Relaxed structures: Fm-3m ZrN(100) on P63/mmc Hf(10-10)

3 cells of ZrN(100) on 2 of Hf(10-10), with [011] along [1-210]; the film is strained by +3.4% and −1.7% in the plane and −0.1% along its normal. The learned potential PET-MAD placed the film on the substrate, for up to three pairs of terminations. DFT then relaxed up to 6 Å on each side of the interface, with the rest of the substrate held and the rest of the film rigid, and the same atoms of each slab alone.

The interface (20 Hf, 18 N and 18 Zr atoms), relaxed in r2SCAN+rVV10:
56
Lattice="3.1827 0 0 0 10.0441 0 0 0 40.32" pbc="T T F"
Hf 3.165 3.772 7.4
Hf 3.165 8.793 7.4
Hf 1.576 1.257 8.29
Hf 1.576 6.279 8.29
Hf 1.582 3.771 10.07
Hf 1.582 8.793 10.07
Hf 3.175 1.257 11.015
Hf 3.175 6.279 11.015
Hf 0 3.767 12.841
Hf 0 8.789 12.841
Hf 1.591 1.255 13.76
Hf 1.591 6.278 13.76
Hf 1.581 8.789 15.492
Hf 1.585 3.765 15.661
Hf 3.175 1.335 16.565
Hf 3.175 6.197 16.561
Hf 3.169 8.785 17.999
Hf 1.564 3.762 19.137
Hf 1.576 0.763 19.28
Hf 1.576 6.761 19.279
Zr 3.162 8.784 21.355
N 1.571 0.429 21.474
Zr 3.16 2.145 21.502
N 1.568 3.762 21.461
Zr 3.16 5.379 21.501
N 1.571 7.095 21.474
Zr 1.569 0.4 23.704
N 3.16 2.075 23.744
Zr 1.568 3.762 23.736
N 3.16 5.449 23.744
Zr 1.569 7.124 23.704
N 3.161 8.784 23.672
N 1.569 0.414 26.003
Zr 3.16 2.088 26.003
N 1.569 3.762 26.003
Zr 3.16 5.436 26.003
N 1.569 7.11 26.003
Zr 3.16 8.784 26.003
Zr 1.569 0.414 28.291
N 3.16 2.088 28.291
Zr 1.569 3.762 28.291
N 3.16 5.436 28.291
Zr 1.569 7.11 28.291
N 3.16 8.784 28.291
N 1.571 0.413 30.595
Zr 3.16 2.087 30.561
N 1.571 3.761 30.595
Zr 3.16 5.435 30.561
N 1.571 7.109 30.595
Zr 3.16 8.783 30.561
Zr 1.571 0.414 32.739
Zr 1.571 3.762 32.739
Zr 1.571 7.111 32.739
N 3.165 2.088 32.928
N 3.165 5.437 32.928
N 3.165 8.785 32.928

The strained slab of Fm-3m ZrN(100) alone (18 N and 18 Zr atoms), relaxed in r2SCAN+rVV10:
36
Lattice="3.1827 0 0 0 10.0441 0 0 0 25.6" pbc="T T F"
N 1.553 0.411 7.075
N 1.553 3.759 7.076
N 1.553 7.107 7.075
Zr 3.145 2.085 7.227
Zr 3.144 5.434 7.227
Zr 3.144 8.781 7.227
Zr 1.553 0.411 9.421
N 3.145 2.086 9.353
Zr 1.553 3.76 9.421
N 3.145 5.434 9.353
Zr 1.553 7.108 9.421
N 3.145 8.781 9.354
N 1.553 0.412 11.656
Zr 3.144 2.086 11.656
N 1.553 3.76 11.656
Zr 3.144 5.434 11.656
N 1.553 7.108 11.656
Zr 3.144 8.782 11.656
Zr 1.553 0.412 13.944
N 3.144 2.086 13.944
Zr 1.553 3.76 13.944
N 3.144 5.434 13.944
Zr 1.553 7.108 13.944
N 3.144 8.782 13.944
N 1.555 0.411 16.247
Zr 3.144 2.084 16.213
N 1.555 3.759 16.247
Zr 3.144 5.433 16.213
N 1.555 7.107 16.247
Zr 3.144 8.781 16.213
Zr 1.555 0.412 18.392
Zr 1.555 3.76 18.392
Zr 1.555 7.108 18.392
N 3.149 2.086 18.581
N 3.149 5.434 18.581
N 3.149 8.782 18.581
